Relaxed crystal structures

LiHg2GaS4 (Pmn21), relaxed in r2SCAN:
{"group": "Pmn2_1", "cell": {"a": 8.094, "b": 6.887, "c": 6.57}, "sites": [["Hg", "4b", 0.2533, 0.319, 0], ["Li", "2a", 0, 0.8383, -0.0117], ["Ga", "2a", 0, 0.1755, 0.4928], ["S", "2a", 0, 0.1587, 0.8394], ["S", "2a", 0, 0.8693, 0.3581], ["S", "4b", 0.2388, 0.3218, 0.3883]]}

YGaS2 (R-3m), relaxed in r2SCAN:
{"group": "R-3m", "cell": {"a": 3.97, "c": 21.074}, "sites": [["Ga", "3a", 0, 0, 0], ["Y", "3b", 0, 0, 0.5], ["S", "6c", 0, 0, 0.2387]]}

Tl2Ga2SeS3 (C2/c), relaxed in r2SCAN:
{"group": "C2/c", "cell": {"a": 10.405, "b": 10.549, "c": 15.418, "beta": 99.8}, "sites": [["Tl", "8f", 0.4527, 0.1996, 0.1037], ["Tl", "8f", 0.2228, 0.0657, 0.6156], ["Ga", "8f", 0.4001, 0.1886, 0.8368], ["Ga", "8f", 0.143, 0.0594, 0.3394], ["S", "4e", 0, 0.9327, 0.25], ["S", "4e", 0, 0.441, 0.25], ["S", "8f", 0.2108, 0.4294, 0.0744], ["Se", "8f", 0.265, 0.1865, 0.2532], ["S", "8f", 0.4562, 0.3132, 0.5719]]}

AgHgCdGaS4 (Pc), relaxed in r2SCAN:
{"group": "Pn", "cell": {"a": 8.17, "b": 6.948, "c": 6.654, "beta": 89.97}, "sites": [["Hg", "2a", 0.253, 0.3229, 0], ["Cd", "2a", 0.746, 0.3237, -0.0031], ["Ag", "2a", -0.0003, 0.8424, 0.9916], ["Ga", "2a", -0.0014, 0.1778, 0.4922], ["S", "2a", -0.0021, 0.179, 0.8352], ["S", "2a", 0.0006, 0.8682, 0.3751], ["S", "2a", 0.2325, 0.3256, 0.3836], ["S", "2a", 0.7657, 0.3236, 0.3788]]}

Zn2GaAsS2 (Imm2), relaxed in r2SCAN:
{"group": "Imm2", "cell": {"a": 3.89, "b": 34.856, "c": 5.481}, "sites": [["Ga", "2a", 0, 0, 0], ["As", "2b", 0, 0.5, 0.7611], ["Ga", "4d", 0, 0.5573, 0.0178], ["As", "4d", 0, 0.0596, 0.7735], ["Zn", "4d", 0, 0.1146, 0.0396], ["S", "4d", 0, 0.6149, 0.7883], ["Zn", "4d", 0, 0.6687, 0.0509], ["S", "4d", 0, 0.1697, 0.7932], ["Zn", "4d", 0, 0.2235, 0.0492], ["S", "4d", 0, 0.7226, 0.7935]]}

Cd4In5Ga3S16 (R-3m), relaxed in r2SCAN:
{"group": "R-3m", "cell": {"a": 7.568, "c": 37.425}, "sites": [["Ga", "9e", 0.5, 0, 0], ["In", "9d", 0.5, 0, 0.5], ["In", "6c", 0, 0, 0.2515], ["Cd", "6c", 0, 0, 0.0601], ["Cd", "6c", 0, 0, 0.4346], ["S", "6c", 0, 0, 0.1284], ["S", "6c", 0, 0, 0.3674], ["S", "18h", 0.8186, 0.1814, 0.0364], ["S", "18h", 0.8214, 0.1786, 0.541]]}

HgCd3In5Ga3S16 (R3m), relaxed in r2SCAN:
{"group": "R3m", "cell": {"a": 7.571, "c": 37.457}, "sites": [["Ga", "9b", 0.5007, 0.4993, 0], ["In", "9b", 0.5001, 0.4999, 0.5002], ["In", "3a", 0, 0, 0.2517], ["In", "3a", 0, 0, 0.7487], ["Cd", "3a", 0, 0, 0.0604], ["Cd", "3a", 0, 0, 0.94], ["Hg", "3a", 0, 0, 0.4336], ["Cd", "3a", 0, 0, 0.5653], ["S", "3a", 0, 0, 0.1286], ["S", "3a", 0, 0, 0.8718], ["S", "3a", 0, 0, 0.3669], ["S", "3a", 0, 0, 0.6326], ["S", "9b", 0.8185, 0.1815, 0.0365], ["S", "9b", 0.1814, 0.8186, 0.9637], ["S", "9b", 0.8213, 0.1787, 0.5412], ["S", "9b", 0.1791, 0.8209, 0.4593]]}

Ag2In7Ga3S16 (R3m), relaxed in r2SCAN:
{"group": "R3m", "cell": {"a": 7.573, "c": 36.987}, "sites": [["In", "9b", 0.5062, 0.4938, 0.001], ["In", "9b", 0.5071, 0.4929, 0.5027], ["Ga", "3a", 0, 0, 0.2457], ["In", "3a", 0, 0, 0.748], ["Ag", "3a", 0, 0, 0.0639], ["Ag", "3a", 0, 0, 0.5626], ["Ga", "3a", 0, 0, 0.9391], ["Ga", "3a", 0, 0, 0.4386], ["S", "3a", 0, 0, 0.1301], ["S", "3a", 0, 0, 0.6291], ["S", "3a", 0, 0, 0.8745], ["S", "3a", 0, 0, 0.3747], ["S", "9b", 0.8245, 0.1755, 0.0411], ["S", "9b", 0.8193, 0.1807, 0.5444], ["S", "9b", 0.1748, 0.8252, 0.9579], ["S", "9b", 0.1702, 0.8298, 0.4606]]}

Mg3CdIn5Ga3S16 (P1), relaxed in r2SCAN:
{"group": "P1", "cell": {"a": 7.487, "b": 7.499, "c": 10.58, "alpha": 90, "beta": 89.84, "gamma": 90.01}, "sites": [["Cd", "1a", -0.002, 0.2356, -0.0046], ["Mg", "1a", -0.0034, 0.7585, 0.5034], ["Mg", "1a", 0.7579, -0.004, 0.2483], ["Mg", "1a", 0.2418, -0.0032, 0.752], ["In", "1a", 0.5043, 0.2384, -0.0047], ["In", "1a", 0.5046, 0.7597, 0.5044], ["In", "1a", 0.7614, 0.5051, 0.2457], ["In", "1a", 0.2375, 0.5057, 0.7542], ["In", "1a", 0.2538, 0.2517, 0.3773], ["Ga", "1a", 0.7458, 0.7476, 0.8737], ["Ga", "1a", 0.7476, 0.2519, 0.6235], ["Ga", "1a", 0.255, 0.7481, 0.1256], ["S", "1a", 0.9847, 0.246, 0.2442], ["S", "1a", -0.0027, 0.7551, 0.7479], ["S", "1a", 0.753, 0.0003, 0.4947], ["S", "1a", 0.2553, 0.9953, 0.995], ["S", "1a", 0.0042, 0.2469, 0.745], ["S", "1a", 0.0029, 0.7539, 0.255], ["S", "1a", 0.247, 0.9847, 0.5127], ["S", "1a", 0.7462, 0.9917, 0.0044], ["S", "1a", 0.5246, 0.2471, 0.2403], ["S", "1a", 0.4901, 0.753, 0.7502], ["S", "1a", 0.7525, 0.51, 0.4969], ["S", "1a", 0.2538, 0.4911, 0.9997], ["S", "1a", 0.4876, 0.2482, 0.7491], ["S", "1a", 0.5105, 0.752, 0.2544], ["S", "1a", 0.2472, 0.5251, 0.5099], ["S", "1a", 0.748, 0.4938, -0.0014]]}

Zn4In5Ga3S16 (R-3m), relaxed in r2SCAN:
{"group": "R-3m", "cell": {"a": 7.38, "c": 36.379}, "sites": [["Ga", "9e", 0.5, 0, 0], ["In", "9d", 0.5, 0, 0.5], ["In", "6c", 0, 0, 0.2514], ["Zn", "6c", 0, 0, 0.0595], ["Zn", "6c", 0, 0, 0.4347], ["S", "6c", 0, 0, 0.1254], ["S", "6c", 0, 0, 0.3697], ["S", "18h", 0.8252, 0.1748, 0.0373], ["S", "18h", 0.8288, 0.1712, 0.542]]}
